Relaxed point defects in Nd3SiTe2 (Immm)

Each is one defect in a periodic cell, named by the atoms that it adds and removes. Nearby atoms may have rearranged, and its site needn't be the most stable one. Unless it was free, the lattice is the bulk crystal's, which may come from another functional.

One Nd vacancy (Nd23Si8Te16), relaxed in r2SCAN+rVV10:
47
Lattice="-8.7589 6.2236 0 0 12.4473 0 0 24.8946 -13.4378" pbc="T T T"
Nd -6.601 28.018 -11.45
Nd -2.158 27.995 -11.45
Nd -6.601 34.218 -11.45
Nd -2.158 34.242 -11.45
Te -2.153 24.895 -11.158
Te -6.606 31.118 -11.158
Te -2.21 31.118 -11.123
Te -6.549 37.342 -11.123
Te -4.379 21.783 -9.041
Te 0 21.779 -9.024
Te -4.379 28.006 -9.041
Te 0 28.01 -9.024
Nd 0 24.895 -8.751
Nd 0 18.671 -8.716
Nd -4.348 24.895 -8.736
Nd -4.411 31.118 -8.736
Nd -2.197 15.561 -6.719
Si -6.58 18.671 -6.719
Si -2.201 18.671 -6.719
Nd -6.561 21.784 -6.719
Nd -2.197 21.781 -6.719
Si -6.558 24.895 -6.719
Si -2.179 24.895 -6.719
Nd -6.561 28.005 -6.719
Nd -4.348 12.447 -4.702
Nd 0 12.447 -4.686
Nd -4.411 18.671 -4.702
Nd 0 18.671 -4.722
Te 0 9.332 -4.414
Te -4.379 15.559 -4.397
Te 0 15.562 -4.414
Te -4.379 21.783 -4.397
Te -2.21 6.224 -2.315
Te -6.549 12.447 -2.315
Te -2.153 12.447 -2.279
Te -6.606 18.671 -2.279
Nd -6.601 9.324 -1.988
Nd -2.158 9.347 -1.988
Nd -2.158 15.547 -1.988
Nd -6.601 15.571 -1.988
Si -4.379 3.112 0
Si 0 3.277 0
Nd -4.431 6.224 0
Nd 0 6.224 0
Si 0 9.171 0
Si -4.379 9.335 0
Nd -4.328 12.447 0

One Te vacancy (Nd24Si8Te15), relaxed in r2SCAN+rVV10:
47
Lattice="-8.7589 6.2236 0 0 12.4473 0 0 24.8946 -13.4378" pbc="T T T"
Si -4.383 28.014 -13.425
Nd -8.717 31.118 -13.421
Nd -4.422 31.118 -13.421
Nd -0.005 31.118 -13.433
Si -8.755 34.222 -13.425
Si -4.383 34.222 -13.425
Nd -4.375 37.342 -13.433
Si -8.755 40.461 -13.425
Nd -6.569 28.049 -11.428
Nd -2.19 28.006 -11.445
Nd -6.569 34.187 -11.428
Nd -2.19 34.23 -11.445
Te -2.165 24.895 -11.126
Te -2.215 31.118 -11.126
Te -6.569 37.342 -11.135
Te -4.384 21.772 -9.036
Te -8.754 28.017 -9.036
Te -4.384 28.017 -9.036
Te -8.754 34.22 -9.036
Nd -8.747 24.895 -8.733
Nd -4.391 24.895 -8.733
Nd -8.755 31.118 -8.723
Nd -4.384 31.118 -8.723
Nd -2.19 15.559 -6.726
Si -6.569 18.671 -6.732
Si -2.207 18.671 -6.749
Nd -6.569 21.772 -6.724
Nd -2.19 21.783 -6.726
Si -6.569 24.895 -6.721
Si -2.173 24.895 -6.749
Nd -6.569 28.017 -6.724
Nd -4.361 12.447 -4.738
Nd -0.004 12.447 -4.725
Nd -4.375 18.671 -4.725
Nd -0.018 18.671 -4.738
Te -8.757 15.556 -4.403
Te -4.381 15.556 -4.403
Te -8.757 21.786 -4.403
Te -4.381 21.786 -4.403
Te -2.215 6.224 -2.286
Te -6.569 12.447 -2.319
Te -2.164 12.447 -2.286
Te -6.569 18.671 -2.333
Nd -6.569 9.329 -1.97
Nd -2.19 9.335 -1.977
Nd -6.569 15.565 -1.97
Nd -2.19 15.559 -1.977
